Relaxed structures from a DFT study of atomic O adsorbed on β-Si3N4(0001) with 6.0 OH and 6.0 NH per nm²

They can include metastable forms and reference structures, such as a clean host or a free molecule. Learned potentials proposed many of the starting structures, and made any amorphous part.

A slab (H36N60O10Si45), relaxed in r2SCAN+rVV10 with the first 60 atoms held:
151
Lattice="13.1581 0 0 -6.5791 11.3953 0 0 0 25" pbc="T T F"
H 10.907 0.976 5
H 6.859 1.361 5
H 1.971 1.461 5
H 4.328 4.775 5
H 0.28 5.159 5
H 8.55 5.26 5
H -2.251 8.573 5
H 6.859 8.957 5
H 1.971 9.058 5
H 4.546 1.866 5.36
H -0.657 2.727 5.36
H 9.268 3.005 5.359
H -2.033 5.664 5.36
H 5.922 6.525 5.36
H 2.689 6.803 5.359
H 4.546 9.463 5.36
H -0.657 10.323 5.36
H -3.89 10.602 5.359
N 8.772 0 6.197
Si 10.487 0.212 6.197
Si 7.731 1.379 6.197
Si 1.52 2.207 6.197
N -0.203 2.392 6.197
N 4.609 2.426 6.197
N 8.752 2.779 6.197
N 2.193 3.798 6.197
Si 3.908 4.011 6.197
Si 1.152 5.177 6.197
Si 8.099 6.006 6.197
N -1.97 6.225 6.197
N 6.376 6.191 6.197
N 2.173 6.577 6.197
N -4.386 7.597 6.197
Si -2.672 7.809 6.197
Si 7.731 8.975 6.197
Si 1.52 9.804 6.197
N -0.203 9.989 6.197
N 4.609 10.023 6.197
N -4.406 10.375 6.197
N 4.386 0 7.649
N 10.985 1.02 7.649
N 1.97 1.372 7.649
N 6.782 1.406 7.649
Si 5.059 1.591 7.649
Si -1.152 2.42 7.649
Si 9.251 3.586 7.649
N -2.193 3.799 7.649
N 4.406 4.818 7.649
N 0.203 5.205 7.649
N 8.549 5.171 7.649
Si -1.52 5.389 7.649
Si 5.427 6.218 7.649
Si 2.672 7.384 7.649
N 4.386 7.597 7.649
N -2.173 8.617 7.649
N 1.97 8.969 7.649
N 6.782 9.003 7.649
Si 5.059 9.188 7.649
Si -1.152 10.017 7.649
Si -3.908 11.183 7.649
Si 10.491 0.201 9.097
Si 7.738 1.387 9.098
Si 1.501 2.214 9.096
N -0.223 2.401 9.098
N 4.619 2.42 9.092
N 8.762 2.787 9.094
N 2.194 3.799 9.118
Si 3.913 4.003 9.099
Si 1.159 5.188 9.098
Si 8.081 5.999 9.1
N -1.963 6.202 9.101
N 6.358 6.193 9.101
N 2.182 6.593 9.1
N -4.381 7.587 9.114
Si -2.665 7.783 9.095
Si 7.746 8.976 9.091
Si 1.51 9.803 9.13
N -0.225 9.982 9.111
N 4.624 10.013 9.097
N -4.397 10.383 9.094
N 2.192 11.393 9.128
N 10.978 1.015 10.54
N 1.919 1.375 10.548
N 6.796 1.415 10.548
N 0.215 5.204 10.544
N 8.515 5.158 10.55
N 6.817 9.003 10.543
Si -1.233 10.011 10.525
N 4.358 0.026 10.607
Si 5.078 1.601 10.552
Si -1.168 2.412 10.56
Si 9.238 3.585 10.565
N 4.414 4.797 10.551
Si -1.5 5.377 10.563
Si 5.414 6.206 10.567
Si 2.676 7.39 10.567
N -2.163 8.572 10.557
N 1.982 8.983 10.588
Si 5.101 9.192 10.554
Si -3.936 11.209 10.552
N 10.957 3.797 10.664
N 4.397 7.607 10.659
N 2.166 6.506 11.932
N 4.659 10.1 11.939
Si 10.49 0.239 12.013
Si 7.727 1.301 12.017
Si 1.527 2.212 12.02
N -0.177 2.419 11.973
N 4.566 2.448 11.959
N 8.757 2.683 11.953
Si 3.882 4.027 12.02
Si 1.152 5.149 12.011
Si 8.113 6 12.014
N -2.004 6.229 11.974
N 6.411 6.211 11.974
Si -2.685 7.799 12.031
Si 7.746 8.942 12.008
N -4.388 10.32 11.959
N -0.38 10.271 11.995
N 2.187 3.785 12.148
N 8.776 7.578 12.133
Si 1.809 9.676 12.174
N 2.21 11.346 12.182
H 4.116 1.828 12.632
H 9.514 2.621 12.633
H -0.477 3.142 12.628
H -2.472 5.604 12.631
H 6.099 6.914 12.643
H -3.617 10.243 12.623
H -0.746 10.951 12.65
H 2.808 6.602 12.71
H 4.353 9.482 12.688
O 0.309 9.271 12.768
H 1.862 0.42 13.236
H 11.844 1.428 13.245
H -0.548 5.757 13.239
O 10.932 1.102 13.326
O 6.765 1.343 13.339
O 2.048 1.369 13.317
H 6.076 2.021 13.261
H 8.437 4.218 13.251
O 4.35 4.866 13.337
O 0.174 5.112 13.32
H 5.264 5.18 13.262
O 8.64 5.164 13.314
O 2.744 8.896 13.3
O 6.796 8.905 13.337
O -2.262 8.641 13.359
H 6.157 9.628 13.363
H -1.308 8.751 13.49
H 2.237 8.481 14.003
